Relaxed surfaces of Zr10Ga3Sb3 (P-62m)

Miller indices refer to the conventional cell with roughly a = 8.3 Å, c = 5.7 Å. A slab's termination, or an adsorbate's site, needn't be the most stable one. Unless it was free, the lattice is the bulk crystal's, which may come from another functional.

A (10-10) slab (3 Ga, 3 Sb and 10 Zr atoms), relaxed in r2SCAN:
16
Lattice="5.7099 0 0 0 8.3189 0 0 0 20.6832" pbc="T T F"
Sb 2.855 5.771 7.382
Ga 0 2.484 7.635
Zr 1.392 0.002 7.97
Zr 4.318 0.002 7.97
Zr 2.855 3.133 8.529
Zr 0 5.221 8.585
Sb 2.855 0.925 10.342
Zr 0 2.178 10.342
Zr 2.855 6.207 10.342
Ga 0 7.378 10.342
Zr 0 5.221 12.098
Zr 2.855 3.133 12.154
Zr 1.392 0.002 12.714
Zr 4.318 0.002 12.714
Ga 0 2.484 13.048
Sb 2.855 5.771 13.301

A (10-10) slab with H added as an adsorbate (3 Ga, 1 H, 3 Sb and 10 Zr atoms), relaxed in r2SCAN with the first 10 atoms held:
17
Lattice="5.7099 0 0 0 8.3189 0 0 0 20.6832" pbc="T T F"
Sb 2.855 5.771 6.132
Ga 0 2.484 6.385
Zr 1.392 0.002 6.72
Zr 4.318 0.002 6.72
Zr 2.855 3.133 7.279
Zr 0 5.221 7.335
Sb 2.855 0.925 9.092
Zr 0 2.178 9.092
Zr 2.855 6.207 9.092
Ga 0 7.378 9.092
Zr 5.708 5.205 10.836
Zr 2.855 2.983 11.095
Zr 1.409 8.277 11.462
Zr 4.3 8.277 11.463
Ga 0 2.455 11.782
Sb 2.853 5.711 12.037
H 2.855 1.265 12.304

A (10-10) slab with H added as an adsorbate (3 Ga, 1 H, 3 Sb and 10 Zr atoms), relaxed in r2SCAN with the first 10 atoms held:
17
Lattice="5.7099 0 0 0 8.3189 0 0 0 20.6832" pbc="T T F"
Sb 2.855 5.771 6.132
Ga 0 2.484 6.385
Zr 1.392 0.002 6.72
Zr 4.318 0.002 6.72
Zr 2.855 3.133 7.279
Zr 0 5.221 7.335
Sb 2.855 0.925 9.092
Zr 0 2.178 9.092
Zr 2.855 6.207 9.092
Ga 0 7.378 9.092
Zr 2.854 3.12 10.908
Zr 0.001 5.318 11.003
Zr 1.401 0.004 11.442
Zr 4.31 0.005 11.441
Ga 0.003 2.506 11.778
Sb 2.856 5.766 12.063
H 0 7.017 12.288
